Relaxed structures from a DFT study of Al on Ti's site next to interstitial H in TiO2 (I41/amd)

They can include metastable forms, forms that only their symmetry keeps from distorting, and reference structures, such as a clean host or a free molecule. Many lattices were held, and may come from another functional. Learned potentials proposed many of the starting structures, and made any amorphous part.

A supercell with the defect (1 Al, 1 H, 48 O and 23 Ti atoms), relaxed in r2SCAN:
73
Lattice="0 0 -9.5809 7.5551 -7.5551 0 -9.4438 -1.8888 4.7904" pbc="T T T"
Ti 3.75 -4.671 -8.365
Ti -0.001 -0.954 -8.388
O 1.89 -4.731 -7.968
O -1.897 -1.03 -7.983
O -0.034 -4.724 -6.422
O 3.773 -4.693 -6.381
O -3.768 -0.879 -6.374
O -0.008 -0.931 -6.401
Ti 1.886 -8.498 -5.988
Ti -1.925 -4.726 -6.003
Ti 1.869 -4.724 -6.016
Ti -1.889 -0.941 -5.948
O -1.893 -6.617 -5.577
O 1.863 -6.606 -5.575
O 5.669 -6.585 -5.568
O -5.643 -2.835 -5.593
O -1.915 -2.834 -5.576
O 1.857 -2.837 -5.587
O -1.919 -8.507 -3.994
O 1.904 -8.506 -4.002
O -5.654 -4.718 -4.018
O -1.887 -4.723 -4.015
O 1.882 -4.733 -4.001
O -1.884 -0.95 -4.005
Ti -1.91 -6.606 -3.592
Ti 1.872 -6.597 -3.594
Ti 5.673 -6.552 -3.595
Ti 1.96 -2.852 -3.599
Ti -5.685 -2.815 -3.604
Ti -1.837 -2.828 -3.598
O -3.781 -6.582 -3.162
O -0.003 -6.629 -3.182
O 3.775 -6.628 -3.17
O -3.776 -2.865 -3.159
O -7.554 -2.833 -3.192
O 0.01 -2.833 -3.191
O -1.89 -6.592 -1.604
O 1.89 -6.638 -1.598
O 5.664 -6.613 -1.6
O -5.674 -2.829 -1.607
O -1.875 -2.825 -1.595
O 1.914 -2.823 -1.626
Ti -3.76 -2.88 -1.263
Ti -3.774 -6.575 -1.174
Ti -0.006 -6.61 -1.197
Ti 3.778 -6.631 -1.215
Ti -7.559 -2.834 -1.192
Ti 0.032 -2.839 -1.212
O -0.026 -8.501 -0.782
O 0.004 -4.722 -0.803
O 3.761 -4.743 -0.783
O 0.006 -0.948 -0.788
O -3.749 -4.691 -0.696
O -3.752 -0.988 -0.721
O -3.75 -6.61 0.824
O -0.01 -6.61 0.789
O 3.807 -6.592 0.811
O -7.474 -2.836 0.785
O 0.041 -2.834 0.777
O -4.027 -2.884 0.95
H -4.994 -2.869 1.074
Ti -0.004 -8.486 1.2
Al -3.761 -4.799 1.219
Ti -0.089 -4.711 1.195
Ti -3.735 -0.823 1.23
O -1.881 -8.534 1.613
O 1.893 -8.484 1.617
O -5.646 -4.78 1.569
O -1.92 -4.67 1.556
O -3.778 -4.771 3.127
O 0 -8.498 3.193
Ti -1.89 -8.505 3.599
Ti -5.628 -4.751 3.569

A supercell with the defect (1 Al, 1 H, 48 O and 23 Ti atoms), relaxed in HSE06:
73
Lattice="0 0 -9.5809 7.5551 -7.5551 0 -9.4438 -1.8888 4.7904" pbc="T T T"
Ti 3.75 -4.666 -8.365
Ti -0.002 -0.951 -8.389
O 1.894 -4.723 -7.956
O -1.899 -1.005 -7.976
O -0.029 -4.726 -6.427
O 3.776 -4.695 -6.392
O -3.768 -0.885 -6.383
O -0.008 -0.935 -6.412
Ti 1.886 -8.499 -5.988
Ti -1.923 -4.728 -6.001
Ti 1.873 -4.723 -6.014
Ti -1.892 -0.946 -5.95
O -1.894 -6.618 -5.567
O 1.867 -6.607 -5.565
O 5.671 -6.589 -5.56
O -5.647 -2.834 -5.581
O -1.911 -2.836 -5.57
O 1.863 -2.838 -5.576
O -1.91 -8.506 -4.004
O 1.896 -8.506 -4.009
O -5.654 -4.719 -4.024
O -1.891 -4.724 -4.023
O 1.889 -4.733 -4.009
O -1.882 -0.954 -4.017
Ti -1.91 -6.605 -3.592
Ti 1.872 -6.595 -3.594
Ti 5.674 -6.555 -3.597
Ti 1.958 -2.851 -3.598
Ti -5.691 -2.812 -3.603
Ti -1.835 -2.829 -3.597
O -3.778 -6.587 -3.155
O -0.001 -6.62 -3.172
O 3.776 -6.63 -3.16
O -7.556 -2.838 -3.184
O 0.005 -2.838 -3.18
O -3.779 -2.86 -3.148
O -1.889 -6.596 -1.613
O 1.891 -6.634 -1.608
O 5.665 -6.613 -1.61
O -5.678 -2.828 -1.616
O -1.878 -2.826 -1.607
O 1.909 -2.828 -1.632
Ti -3.763 -2.884 -1.266
Ti -3.772 -6.581 -1.178
Ti -0.004 -6.61 -1.197
Ti 3.78 -6.629 -1.218
Ti -7.563 -2.835 -1.19
Ti 0.029 -2.841 -1.209
O -0.023 -8.5 -0.775
O 0.001 -4.722 -0.792
O 3.766 -4.74 -0.775
O 0.007 -0.947 -0.779
O -3.749 -4.692 -0.701
O -3.753 -0.985 -0.713
O -3.761 -6.617 0.81
O -0.003 -6.611 0.779
O 3.796 -6.591 0.803
O -7.491 -2.835 0.774
O 0.023 -2.833 0.77
O -4.013 -2.88 0.939
H -4.975 -2.874 1.079
Ti -0.004 -8.484 1.2
Al -3.757 -4.806 1.218
Ti -0.087 -4.711 1.198
Ti -3.736 -0.814 1.227
O -1.882 -8.523 1.621
O 1.891 -8.492 1.628
O -5.655 -4.763 1.582
O -1.91 -4.687 1.571
O -3.779 -4.77 3.126
O 0 -8.496 3.182
Ti -1.89 -8.506 3.599
Ti -5.628 -4.75 3.57

A supercell with the defect (1 Al, 1 H, 48 O and 23 Ti atoms), relaxed in PBEsol:
73
Lattice="0 0 -9.5809 7.5551 -7.5551 0 -9.4438 -1.8888 4.7904" pbc="T T T"
Ti 3.749 -4.669 -8.365
Ti 0 -0.954 -8.389
O 1.891 -4.729 -7.967
O -1.897 -1.031 -7.982
O -0.032 -4.725 -6.42
O 3.773 -4.693 -6.382
O -3.768 -0.882 -6.374
O -0.007 -0.927 -6.404
Ti 1.887 -8.499 -5.989
Ti -1.92 -4.727 -5.997
Ti 1.873 -4.723 -6.014
Ti -1.887 -0.942 -5.949
O -1.894 -6.618 -5.575
O 1.862 -6.606 -5.574
O 5.666 -6.587 -5.568
O -5.651 -2.834 -5.59
O -1.913 -2.834 -5.575
O 1.853 -2.836 -5.585
O -1.913 -8.508 -3.995
O 1.906 -8.505 -4.002
O -5.648 -4.718 -4.017
O -1.885 -4.725 -4.013
O 1.89 -4.733 -4.003
O -1.88 -0.951 -4.005
Ti -1.91 -6.607 -3.592
Ti 1.873 -6.595 -3.594
Ti 5.671 -6.555 -3.594
Ti -5.685 -2.811 -3.604
Ti -1.837 -2.827 -3.598
Ti 1.958 -2.848 -3.598
O -3.78 -6.588 -3.162
O -0.002 -6.629 -3.181
O 3.775 -6.635 -3.169
O -3.776 -2.866 -3.163
O -7.554 -2.839 -3.191
O 0.01 -2.839 -3.189
O -1.889 -6.595 -1.606
O 1.89 -6.635 -1.598
O 5.665 -6.608 -1.602
O -5.674 -2.822 -1.608
O -1.876 -2.819 -1.596
O 1.913 -2.822 -1.625
Ti -3.759 -2.879 -1.267
Ti -3.772 -6.579 -1.179
Ti -0.004 -6.611 -1.197
Ti 3.778 -6.633 -1.214
Ti -7.559 -2.834 -1.193
Ti 0.031 -2.84 -1.212
O -0.03 -8.501 -0.782
O -0.003 -4.722 -0.801
O 3.76 -4.742 -0.781
O 0.003 -0.948 -0.788
O -3.746 -4.692 -0.704
O -3.749 -0.986 -0.72
O -3.752 -6.615 0.82
O 0 -6.611 0.788
O 3.803 -6.591 0.811
O -7.472 -2.835 0.783
O 0.041 -2.834 0.776
O -4.036 -2.879 0.938
H -5.017 -2.865 1.072
Ti -0.004 -8.485 1.201
Al -3.761 -4.795 1.219
Ti -0.086 -4.711 1.196
Ti -3.735 -0.822 1.231
O -1.881 -8.536 1.613
O 1.893 -8.492 1.619
O -5.65 -4.777 1.574
O -1.914 -4.675 1.561
O -3.778 -4.766 3.134
O 0 -8.494 3.191
Ti -1.89 -8.506 3.598
Ti -5.63 -4.751 3.575

A supercell with the defect (1 Al, 1 H, 48 O and 23 Ti atoms), relaxed in RPBE:
73
Lattice="0 0 -9.5809 7.5551 -7.5551 0 -9.4438 -1.8888 4.7904" pbc="T T T"
Ti 3.744 -4.673 -8.364
Ti -0.004 -0.956 -8.386
O 1.889 -4.755 -7.979
O -1.897 -1.075 -7.993
O -0.038 -4.722 -6.418
O 3.769 -4.689 -6.365
O -3.765 -0.868 -6.364
O -0.009 -0.924 -6.39
Ti 1.889 -8.499 -5.991
Ti -1.922 -4.724 -5.996
Ti 1.868 -4.727 -6.018
Ti -1.887 -0.941 -5.942
O -1.886 -6.619 -5.589
O 1.856 -6.605 -5.582
O 5.668 -6.581 -5.581
O -5.634 -2.835 -5.607
O -1.92 -2.833 -5.582
O 1.848 -2.836 -5.6
O -1.941 -8.509 -3.98
O 1.919 -8.506 -3.993
O -5.662 -4.718 -4.008
O -1.873 -4.724 -4.004
O 1.864 -4.735 -3.991
O -1.893 -0.948 -3.993
Ti -1.912 -6.609 -3.592
Ti 1.87 -6.595 -3.594
Ti 5.673 -6.545 -3.596
Ti -5.684 -2.811 -3.607
Ti -1.832 -2.825 -3.595
Ti 1.967 -2.85 -3.602
O -3.782 -6.566 -3.17
O -0.005 -6.648 -3.191
O 3.775 -6.62 -3.181
O -3.773 -2.877 -3.171
O -7.553 -2.82 -3.203
O 0.015 -2.821 -3.203
O -1.891 -6.588 -1.596
O 1.889 -6.647 -1.584
O 5.664 -6.605 -1.593
O -5.673 -2.824 -1.6
O -1.871 -2.823 -1.581
O 1.92 -2.809 -1.62
Ti -3.758 -2.88 -1.269
Ti -3.773 -6.572 -1.178
Ti -0.006 -6.612 -1.197
Ti 3.779 -6.637 -1.216
Ti -7.556 -2.834 -1.194
Ti 0.038 -2.839 -1.214
O -0.034 -8.501 -0.788
O 0.009 -4.721 -0.819
O 3.748 -4.746 -0.788
O -0.001 -0.948 -0.795
O -3.749 -4.688 -0.701
O -3.749 -0.99 -0.73
O -3.727 -6.607 0.838
O -0.029 -6.608 0.8
O 3.839 -6.593 0.823
O -7.443 -2.836 0.795
O 0.073 -2.836 0.784
O -4.057 -2.883 0.963
H -5.031 -2.866 1.065
Ti -0.004 -8.485 1.202
Al -3.763 -4.791 1.221
Ti -0.098 -4.709 1.193
Ti -3.731 -0.827 1.232
O -1.925 -4.637 1.539
O -1.88 -8.558 1.605
O 1.893 -8.455 1.608
O -5.643 -4.815 1.557
O -3.777 -4.777 3.139
O 0.001 -8.504 3.207
Ti -1.891 -8.508 3.599
Ti -5.628 -4.757 3.574
